Relaxed surfaces of Sc2Ni2In (P4/mbm)

Miller indices refer to the conventional cell with roughly a = 7.1 Å, c = 3.3 Å. A slab's termination, or an adsorbate's site, needn't be the most stable one. Unless it was free, the lattice is the bulk crystal's, which may come from another functional.

A (201) slab with N added as an adsorbate (In6NNi12Sc12), relaxed in RPBE with the first 16 atoms held:
31
Lattice="7.2712 0 0 0 9.9214 0 0 0 21.0641" pbc="T T F"
Ni 6.217 0.294 6.49
Sc 4.818 2.548 6.513
Ni 4.69 5.254 6.49
Sc 6.089 7.509 6.513
In 0.022 4.541 6.718
In 3.613 9.502 6.718
Sc 1.239 1.658 7.305
Ni 2.709 3.961 7.334
Sc 2.397 6.619 7.305
Ni 0.926 8.922 7.334
Ni 6.355 2.53 8.571
Ni 4.552 7.49 8.571
Sc 4.866 4.83 8.938
Sc 6.04 9.791 8.938
In 3.636 1.928 9.282
In 0 6.889 9.282
Sc 1.223 4.036 9.572
Sc 2.382 8.97 9.588
Ni 2.713 6.317 9.999
Ni 0.942 1.396 10.062
Ni 6.317 4.852 11.178
Ni 4.574 9.705 11.155
Sc 4.882 7.132 11.251
Sc 6.003 2.139 11.386
In 3.618 4.244 11.828
Ni 1.084 3.448 11.983
Ni 2.56 8.369 11.992
In 7.211 9.184 11.987
N 0.578 1.564 12.089
Sc 1.105 6.152 12.07
Sc 2.54 1.129 12.248

A (201) slab with N added as an adsorbate (In6NNi12Sc12), relaxed in RPBE with the first 16 atoms held:
31
Lattice="7.2712 0 0 0 9.9214 0 0 0 21.0641" pbc="T T F"
Ni 6.217 0.294 6.49
Sc 4.818 2.548 6.513
Ni 4.69 5.254 6.49
Sc 6.089 7.509 6.513
In 0.022 4.541 6.718
In 3.613 9.502 6.718
Sc 1.239 1.658 7.305
Ni 2.709 3.961 7.334
Sc 2.397 6.619 7.305
Ni 0.926 8.922 7.334
Ni 6.355 2.53 8.571
Ni 4.552 7.49 8.571
Sc 4.866 4.83 8.938
Sc 6.04 9.791 8.938
In 3.636 1.928 9.282
In 0 6.889 9.282
Sc 1.221 3.993 9.638
Sc 2.436 8.937 9.636
Ni 0.979 1.291 9.898
Ni 2.72 6.272 9.928
Ni 6.347 4.957 11.214
Sc 4.849 7.206 11.246
Sc 6.138 2.294 11.329
Ni 4.566 9.913 11.38
In 7.225 9.232 11.784
N 4.236 1.862 11.881
In 3.718 4.3 11.934
Sc 1.241 6.351 12.041
Ni 1.075 3.781 12.134
Ni 2.561 8.568 12.077
Sc 2.318 1.422 12.168
